Relaxed point defects in FeIr2 (Immm)

Each is one defect in a periodic cell, named by the atoms that it adds and removes. Nearby atoms may have rearranged, and its site needn't be the most stable one. Unless it was free, the lattice is the bulk crystal's, which may come from another functional.

One Fe vacancy (Fe17Ir36, net moment 44.6 μB), relaxed in r2SCAN:
53
Lattice="-2.7016 3.7384 8.0584 -6.7539 -5.6076 -4.0292 -1.3508 -9.346 4.0292" pbc="T T T"
Ir -6.753 -5.606 -1.388
Ir -6.751 -9.343 -1.329
Fe -8.1 -7.475 -0.001
Fe -5.404 -7.475 0.001
Fe -5.406 -3.739 0.001
Fe -2.708 -3.745 0
Ir -6.761 -13.087 1.32
Ir -6.75 -9.345 1.337
Ir -4.041 -9.344 1.344
Ir -6.765 -5.594 1.317
Ir -4.041 -5.62 1.345
Ir -4.056 -1.867 1.331
Ir -1.344 -1.866 1.318
Ir -8.106 -11.216 2.704
Ir -5.418 -11.227 2.689
Ir -8.103 -7.478 2.693
Ir -5.406 -7.478 2.699
Ir -2.695 -7.481 2.712
Ir -8.11 -3.734 2.707
Ir -5.399 -3.734 2.696
Ir -2.689 -3.722 2.687
Ir -2.689 0 2.681
Fe -6.755 -9.349 4.03
Fe -3.974 -9.349 4.025
Fe -9.45 -5.61 4.028
Fe -6.748 -5.615 4.032
Fe -4.058 -5.601 4.027
Fe -1.357 -5.605 4.031
Fe -6.832 -1.867 4.033
Fe -4.051 -1.866 4.029
Fe -1.351 1.869 4.029
Ir -8.112 -3.734 5.347
Ir -8.118 -11.215 5.377
Ir -8.117 -7.493 5.372
Ir -5.407 -7.481 5.362
Ir -2.697 -7.481 5.352
Ir -5.401 -3.737 5.36
Ir -2.703 -3.737 5.366
Ir -5.389 0.012 5.369
Ir -2.701 0.001 5.354
Ir -9.462 -9.349 6.74
Ir -6.751 -9.348 6.727
Ir -6.765 -5.595 6.714
Ir -4.042 -5.621 6.741
Ir -6.766 -1.871 6.715
Ir -4.056 -1.87 6.722
Ir -4.045 1.872 6.738
Fe -8.098 -7.47 8.059
Fe -5.4 -7.476 8.057
Fe -5.403 -3.74 8.058
Fe -2.706 -3.74 8.059
Ir -4.053 -5.609 9.446
Ir -4.056 -1.872 9.387

One Ir vacancy (Fe18Ir35, net moment 47.4 μB), relaxed in r2SCAN:
53
Lattice="-2.7016 3.7384 8.0584 -6.7539 -5.6076 -4.0292 -1.3508 -9.346 4.0292" pbc="T T T"
Fe -6.756 -5.604 -3.994
Ir -6.755 -9.3 -1.34
Fe -8.101 -11.218 -0.001
Fe -5.416 -7.428 -0.022
Fe -8.093 -3.787 -0.025
Fe -5.404 -3.789 -0.023
Fe -2.687 -3.721 0.011
Ir -6.771 -13.098 1.347
Ir -6.761 -9.342 1.333
Ir -4.06 -9.345 1.336
Ir -4.068 -5.609 1.319
Ir -4.052 -1.874 1.339
Ir -1.329 -1.851 1.35
Ir -6.759 -5.604 1.353
Ir -8.102 -11.261 2.688
Ir -5.404 -11.214 2.7
Ir -8.12 -7.476 2.692
Ir -5.399 -7.48 2.697
Ir -2.701 -7.484 2.693
Ir -8.111 -3.724 2.697
Ir -5.399 -3.737 2.693
Ir -2.704 -3.736 2.703
Ir -2.697 0 2.684
Fe -9.45 -9.35 4.033
Fe -6.752 -9.345 4.029
Fe -4.041 -9.347 4.05
Fe -9.455 -5.602 4.031
Fe -6.768 -5.592 4.036
Fe -4.041 -5.626 4.042
Fe -4.052 -1.872 4.035
Fe -1.345 -1.826 4.009
Fe -6.763 -1.87 4.05
Ir -2.678 0.002 5.344
Ir -8.106 -11.226 5.352
Ir -8.114 -7.474 5.369
Ir -5.406 -7.473 5.368
Ir -2.679 -7.498 5.379
Ir -8.128 -3.72 5.377
Ir -5.402 -3.743 5.365
Ir -2.696 -3.743 5.368
Ir -5.402 0.002 5.376
Ir -9.445 -9.36 6.72
Ir -6.746 -9.352 6.729
Ir -6.757 -5.601 6.734
Ir -4.05 -5.613 6.73
Ir -6.761 -1.868 6.716
Ir -4.06 -1.868 6.73
Ir -4.049 1.879 6.72
Fe -8.126 -7.49 8.068
Fe -5.408 -7.474 8.058
Fe -5.405 -3.738 8.061
Ir -4.047 -5.611 9.397
Ir -4.047 -1.864 9.404
